Relaxed structures: amorphous Si62Al33Ti5 oxide

A learned potential made each cell by melting and quenching, and set its density. DFT then relaxed only the atoms.

A cell of the glass (Al10O53Si18Ti), relaxed in r2SCAN:
82
Lattice="10.5636 0 0 0 10.5636 0 0 0 10.5636" pbc="T T T"
Al 4.294 6.343 0.117
O 5.503 1.285 0.46
O 5.68 7.531 0.603
O 2.523 2.807 0.785
O 0.621 9.702 1.167
O 8.475 3.824 1.365
O 3.49 5.922 1.524
Si 5.526 1.63 2.057
Si 2.496 2.347 2.322
O 6.125 3.108 2.31
O 7.459 8.623 2.304
O 9.205 0.241 2.419
Al 6.392 7.243 2.381
Si 0.265 10.55 2.474
O 1.265 1.28 2.631
O 3.972 1.67 2.622
Si 7.415 4.068 2.59
O 6.984 5.619 2.578
O 6.537 0.528 2.787
Al 2.477 5.688 2.838
Si 7.817 10.067 2.88
O 1.24 6.924 3.075
O 2.164 3.793 3.171
O 5.191 7.525 3.681
O 0.462 9.604 3.858
O 8.056 3.541 4.019
Si 1.074 8.038 4.237
O 3.264 5.63 4.515
O 8.245 9.683 4.483
O 2.634 8.271 4.764
Al 2.161 4.188 4.997
Ti 4.07 7.237 5.003
O 9.436 1.455 5.124
Si 8.308 2.574 5.309
O 0.042 7.662 5.405
Al 9.893 10.412 5.639
O 6.911 1.804 5.714
O 2.957 2.86 5.701
O 0.771 4.877 5.652
Si 7.499 9.04 5.789
O 7.216 7.485 5.913
O 6.135 9.873 6.097
Al 0.133 6.249 6.481
O 0.608 0.028 6.748
Si 6.172 0.815 6.73
O 8.574 3.447 6.662
O 4.705 7.243 6.94
O 8.627 9.587 6.872
O 4.698 1.311 6.979
Si 3.506 2.388 7.111
O 9.153 5.921 7.337
Al 6.442 6.892 7.349
O 2.902 9.505 7.326
Si 8.36 4.608 7.737
O 6.648 5.066 7.711
O 1.293 6.766 7.703
Si 1.809 0.021 7.797
O 4.123 3.739 7.845
O 2.38 1.592 7.983
Al 3.73 8.257 8.127
O 6.94 0.566 8.218
Si 5.469 4.11 8.678
O 6.992 7.99 8.71
Al 8.106 9.607 8.665
O 6.155 2.727 9.052
O 8.556 4.147 9.266
Si 1.584 6.581 9.25
O 4.719 9.087 9.277
O 1.414 10.159 9.318
O 3.202 7.019 9.384
O 9.514 9.415 9.577
Si 6.626 1.286 9.817
O 1.464 5.074 9.785
O 5.19 5.154 9.824
Si 6.054 8.653 9.985
O 0.798 7.65 10.172
Si 0.408 9.236 10.181
O 6.998 9.954 10.229
Al 1.366 3.493 10.339
O 8.088 1.727 10.351
O 10.425 2.775 10.464
Si 8.872 3.136 10.518

A cell of the glass (Al10O53Si18Ti), relaxed in r2SCAN:
82
Lattice="10.5636 0 0 0 10.5636 0 0 0 10.5636" pbc="T T T"
O 9.953 7.707 0.107
O 1.739 1.832 0.238
Al 5.422 3.27 0.283
O 7.14 3.613 0.299
Al 0.065 6.16 0.292
O 1.817 9.635 0.27
O 7.492 8.448 0.447
O 5.256 7.142 0.577
Si 9.044 8.913 0.609
O 4.605 4.899 0.665
Si 5.934 8.716 0.654
Si 8.538 4.018 0.941
Al 1.837 0.445 1.345
O 5.037 2.039 1.376
O 9.453 2.737 1.414
O 1.095 5.863 1.72
Si 4.894 6.023 1.835
O 5.56 9.179 2.112
O 9.41 9.039 2.2
O 8.404 4.967 2.267
O 0.348 0.692 2.359
O 3.133 0.526 2.462
O 3.53 6.525 2.508
Si 4.327 1.564 2.715
Si 10.261 2.167 2.686
O 6.004 5.635 2.899
Si 2.004 6.239 2.986
O 0.903 3.151 3.163
O 3.618 2.913 3.391
O 6.931 3.185 3.543
Si 7.298 4.731 3.47
Ti 9.543 10.198 3.548
O 5.436 0.922 3.744
Al 6.018 9.782 3.671
O 7.679 10.409 3.658
O 9.247 1.691 3.855
Si 2.235 3.339 4.048
O 1.448 7.337 3.984
Al 7.32 1.599 4.183
O 2.362 5.022 4.278
O 7.823 5.26 4.886
O 10.381 9.377 4.889
O 5.767 8.761 5.004
Al 0.35 7.75 5.249
O 2.065 2.676 5.509
O 4.599 6.555 5.746
O 7.272 1.278 5.87
Al 3.117 5.798 5.905
O 9.652 6.833 5.859
Si 5.659 7.704 6.195
Si 8.319 6.023 6.264
O 7.093 7.049 6.598
O 1.841 6.728 6.716
Si 2.021 3.319 6.992
O 3.443 4.281 7.009
O 5.942 3.031 7.146
O 0.712 4.154 7.222
Si 6.674 1.542 7.304
O 8.693 5.066 7.52
O 5.078 8.445 7.554
O 5.502 0.494 7.782
Si 4.927 3.913 8.008
O 2.252 2.289 8.189
O 7.864 1.438 8.402
Si 1.71 6.892 8.361
Si 4.788 9.775 8.432
Al 10.04 4.517 8.487
O 5.388 5.387 8.451
O 1.127 8.394 8.508
O 3.177 10.031 8.553
O 0.659 0.366 8.837
O 10.264 2.591 9.145
O 0.665 5.869 9.129
Al 9.279 0.998 9.225
O 3.074 6.723 9.192
Si 1.747 9.685 9.241
Si 1.19 1.883 9.323
O 4.579 3.099 9.332
Al 4.553 6.096 9.769
O 5.302 9.489 9.961
O 9.482 4.833 10.421
O 9.176 10.342 10.423

A cell of the glass (Al8O50Si17Ti2), relaxed in r2SCAN:
77
Lattice="10.3562 0 0 0 10.3562 0 0 0 10.3562" pbc="T T T"
Si 9.669 6.241 0.128
O 8.523 7.372 0.052
O 3.854 9.799 0.316
O 7.572 2.273 0.499
O 5.622 7.618 0.618
Si 2.433 0.072 0.706
Si 9.01 1.553 0.752
O 10.045 2.709 1.294
O 8.805 0.25 1.71
O 9.827 5.558 1.77
O 2.223 0.223 2.313
Si 5.948 7.548 2.251
Si 9.874 3.894 2.362
O 7.326 8.379 2.359
O 5.967 5.929 2.499
O 9.905 8.275 2.636
Si 8.656 9.27 2.636
O 3.423 4.762 2.73
O 5.858 3.411 3.087
O 8.492 3.431 3.072
Si 4.975 4.798 3.147
O 4.902 8.17 3.266
O 0.707 4.034 3.4
Al 10.109 6.741 3.373
Si 2.634 0.326 3.893
Al 2.101 4.924 3.867
O 4.057 1.108 4.011
Si 7.194 3.192 3.966
O 1.401 6.612 4.085
O 8.478 9.834 4.155
O 8.917 6.231 4.529
O 6.961 1.603 4.603
O 2.751 9.216 4.619
O 4.831 5.003 4.728
O 1.593 1.208 4.788
Al 4.364 8.586 4.843
Al 5.223 1.066 5.238
O 7.363 4.143 5.24
Si 8.193 0.571 5.261
O 9.382 1.547 5.615
Si 7.948 5.626 5.649
O 2.279 5.023 5.707
Al 2.126 6.885 5.744
O 5.293 9.732 5.791
O 6.579 6.528 5.895
O 3.98 7.123 5.857
Si 5.098 5.842 6.057
Ti 0.703 1.65 6.304
O 7.705 10.202 6.617
O 0.588 3.384 6.802
O 5.359 1.65 6.883
Si 2.003 4.123 7.092
O 8.671 5.401 7.078
O 3.021 2.899 7.242
O 4.909 4.826 7.254
O 1.435 7.344 7.251
Ti 6.193 10.195 7.583
Al 4.676 3.135 7.747
O 0.957 0.585 7.773
O 7.638 3.308 8.403
O 2.026 5.108 8.36
Si 8.066 4.87 8.499
Si 1.848 6.707 8.705
O 5.876 8.611 8.707
O 6.767 0.813 8.941
O 6.869 5.849 8.929
O 3.219 7.353 9.232
Si 0.84 0.609 9.391
Si 6.772 2.374 9.438
O 5.271 2.905 9.375
O 9.231 4.931 9.644
O 9.679 1.081 9.716
Al 6.916 7.375 9.691
O 0.731 6.751 9.916
Al 4.413 8.396 9.861
O 2.038 1.441 10.188
O 1.208 9.603 10.26

A cell of the glass (Al10O53Si18Ti), relaxed in r2SCAN:
82
Lattice="10.5636 0 0 0 10.5636 0 0 0 10.5636" pbc="T T T"
O 2.966 8.02 0.17
O 0.962 9.669 0.32
O 9.432 4.87 0.561
O 9.887 1.088 0.736
O 3.77 2.024 0.686
O 6.514 5.759 0.834
Si 6.989 7.29 0.908
O 0.583 7.145 0.986
Al 6.149 4.228 1.463
Si 0.186 10.509 1.457
O 5.771 8.115 1.569
Al 10.052 6.047 1.674
Ti 3.939 8.154 1.697
O 8.431 7.212 1.892
Si 3.391 2.783 2.047
O 1.94 3.5 2.017
O 4.506 4.038 2.244
O 9.682 9.551 2.184
O 3.51 9.725 2.515
O 1.219 0.482 2.597
O 7.166 3.488 2.59
O 3.46 6.739 2.626
O 0.163 5.18 3.038
Si 8.874 8.449 2.973
Si 2.655 0.253 3.326
O 3.427 1.716 3.268
Si 1.32 4.162 3.376
O 6.762 1.08 3.499
Al 4.072 5.401 3.496
O 7.515 9.108 3.506
Si 7.403 2.542 3.847
O 8.999 2.426 4.099
O 9.744 7.721 4.082
O 2.684 4.587 4.249
O 5.483 5.774 4.373
Si 6.987 10.328 4.419
O 0.913 3.018 4.496
O 2.512 10.373 4.866
O 5.631 9.801 5.124
Si 10.061 2.666 5.26
O 6.81 3.048 5.261
O 7.997 0.146 5.598
O 7.598 6.884 5.609
Si 6.115 6.329 5.745
Al 9.21 7.364 5.683
Al 2.624 3.53 5.917
O 4.331 3.346 6.029
O 10.291 1.378 6.209
O 9.757 3.962 6.202
O 1.927 8.097 6.214
Si 2.516 9.578 6.274
Si 5.829 3.565 6.422
O 5.193 7.507 6.384
Si 5.363 9.091 6.553
O 10.355 6.469 6.7
O 2.197 2.076 6.771
O 1.726 4.721 6.796
O 6.119 5.101 6.807
O 9.546 8.737 6.815
O 3.955 9.699 7.045
Si 0.194 4.936 7.068
Al 8.384 10.002 7.093
Si 0.973 1.242 7.299
O 1.388 10.222 7.296
Al 0.601 8.064 7.359
O 6.641 9.391 7.594
O 6.292 2.802 7.864
O 10.396 4.715 8.643
O 0.379 1.599 8.726
O 8.509 0.007 8.801
O 0.906 7.82 9.008
Si 7.069 3.425 9.11
O 7.709 4.907 9.055
Al 7.031 9.62 9.372
O 8.594 2.797 9.498
Al 9.557 1.22 9.63
Si 9.196 4.463 9.636
O 5.96 0.193 10.074
O 7.403 8.116 10.148
Al 5.211 1.585 10.52
O 6.128 3.132 10.463
Si 1.339 8.116 10.516

A cell of the glass (Al8O50Si17Ti2), relaxed in r2SCAN:
77
Lattice="10.3562 0 0 0 10.3562 0 0 0 10.3562" pbc="T T T"
O 2.154 3.906 0.108
O 0.699 0.507 0.204
Si 8.822 3.128 0.378
Al 9.258 0.074 0.662
O 8.498 1.604 0.722
O 4.386 5.067 0.721
O 7.649 4.157 0.849
Si 4.914 6.569 0.96
O 10.148 3.671 1.135
O 3.476 0.566 1.39
Si 1.238 4.284 1.393
Al 1.849 0.079 1.54
O 6.4 6.412 1.567
O 1.282 5.861 1.697
Si 7.166 5.047 2.14
O 3.905 7.234 2.116
O 1.472 8.838 2.177
O 9.307 9.841 2.348
Al 2.06 7.193 2.381
O 5.808 1.313 2.596
Si 4.353 0.688 2.726
O 1.863 3.539 2.691
O 6.093 4.219 3.018
O 8.421 5.5 3.043
O 1.336 0.925 3.079
Ti 0.103 9.367 3.547
Al 5.681 2.692 3.631
O 4.223 9.712 3.597
O 3.685 1.988 3.686
Si 2.041 2.29 3.675
Al 4.144 8.033 3.699
O 2.539 7.339 4.111
O 10.305 7.529 4.09
Al 9.21 6.139 4.406
O 5.237 7.403 4.873
O 1.504 2.802 5.13
O 6.133 2.414 5.244
O 0.395 5.287 5.163
O 10.322 10.073 5.232
Al 1.365 6.893 5.34
O 8.264 6.37 5.815
Si 0.627 3.852 6.015
O 2.943 6.059 6.371
Ti 4.651 6.946 6.431
O 9.612 3.145 6.464
O 5.837 0.048 6.585
Si 6.084 1.678 6.637
O 1.028 8.063 6.566
Si 0.086 9.368 6.695
Si 7.655 6.03 7.243
O 8.96 9.045 7.229
O 6.026 6.304 7.264
O 7.488 1.884 7.45
O 1.333 4.346 7.389
O 4.802 2.211 7.497
O 7.64 4.466 7.546
O 4.267 8.466 7.574
Si 8.5 3.127 7.666
O 0.68 0.048 7.809
Si 2.484 5.379 7.837
Si 5.49 9.579 7.928
O 3.726 4.579 8.492
O 8.353 6.854 8.462
O 6.728 8.809 8.514
Si 8.304 8.485 8.6
O 2.587 1.417 8.814
O 2.202 6.621 8.791
Si 4.195 1.618 8.878
Si 1.557 0.211 9.132
O 4.899 0.174 9.087
O 9.159 3.146 9.129
Al 3.282 7.945 9.102
O 2.344 9.266 9.633
O 8.921 9.145 9.912
Si 3.703 4.068 10.044
O 4.653 7.481 10.045
O 4.503 2.67 10.062

A cell of the glass (Al10O51Si17Ti), relaxed in r2SCAN:
79
Lattice="10.4219 0 0 0 10.4219 0 0 0 10.4219" pbc="T T T"
Al 7.489 5.816 0.071
Si 2.324 3.424 0.275
Ti 10.236 1.814 0.445
Si 1.564 6.399 0.562
O 2.873 7.335 0.649
O 8.245 4.304 0.653
O 1.954 4.853 0.917
O 0.284 0.285 1.133
O 2.151 2.099 1.176
O 6.309 2.054 1.168
O 8.117 7.263 1.155
O 6.153 5.731 1.284
O 5.202 8.337 1.509
O 0.469 6.982 1.576
Si 3.636 8.215 1.802
Al 1.831 0.518 1.978
O 2.953 9.666 1.979
O 10.001 2.854 2.126
Al 6.492 7.386 2.147
Si 9.432 7.161 2.199
Al 8.775 4.143 2.384
O 8.006 0.66 2.676
Si 6.751 1.769 2.679
Al 5.902 4.861 2.838
O 9.532 8.652 2.906
O 9.109 5.76 2.965
O 7.189 3.448 3.069
O 4.315 4.426 3.233
O 3.461 7.359 3.218
O 7.155 8.622 3.521
Si 8.394 9.689 3.468
O 1.922 3.493 3.636
O 1.334 0.906 3.698
O 5.683 1.205 3.732
Al 0.513 2.57 3.66
O 6.244 6.379 3.693
Si 3.222 4.043 4.325
O 9.736 3.224 4.741
Si 3.63 7.948 4.709
O 5.012 8.858 4.746
Al 6.465 7.623 4.925
O 8.761 10.188 4.956
Al 1.921 0.011 5.149
Al 5.258 0.17 5.057
O 2.333 8.781 5.066
O 4.017 3.022 5.325
O 2.647 5.083 5.453
O 3.61 0.629 5.819
O 4.22 6.941 5.882
Si 9.049 3.322 6.199
O 6.485 0.006 6.254
Si 8.033 0.394 6.289
O 8.106 2.013 6.346
O 7.383 7.16 6.302
O 0.758 0.262 6.367
O 8.238 4.68 6.539
Si 3.65 2.116 6.573
Si 3.307 5.853 6.7
O 2.231 2.428 7.277
Si 8.243 6.172 7.267
O 9.834 6.613 7.295
O 10.182 3.201 7.37
O 2.119 6.667 7.412
O 8.874 10.165 7.53
O 4.743 2.335 7.729
O 4.218 4.955 7.726
Si 0.062 10.14 7.698
Si 0.716 7.11 8.092
Si 0.89 2.422 8.151
O 0.636 8.735 8.23
Si 4.763 3.693 8.658
O 0.481 0.946 8.759
O 7.725 6.153 8.808
O 6.23 3.78 9.295
O 1.041 3.153 9.627
O 0.815 6.433 9.554
O 3.677 3.5 9.854
O 8.653 1.843 10.12
Al 7.271 2.899 10.402
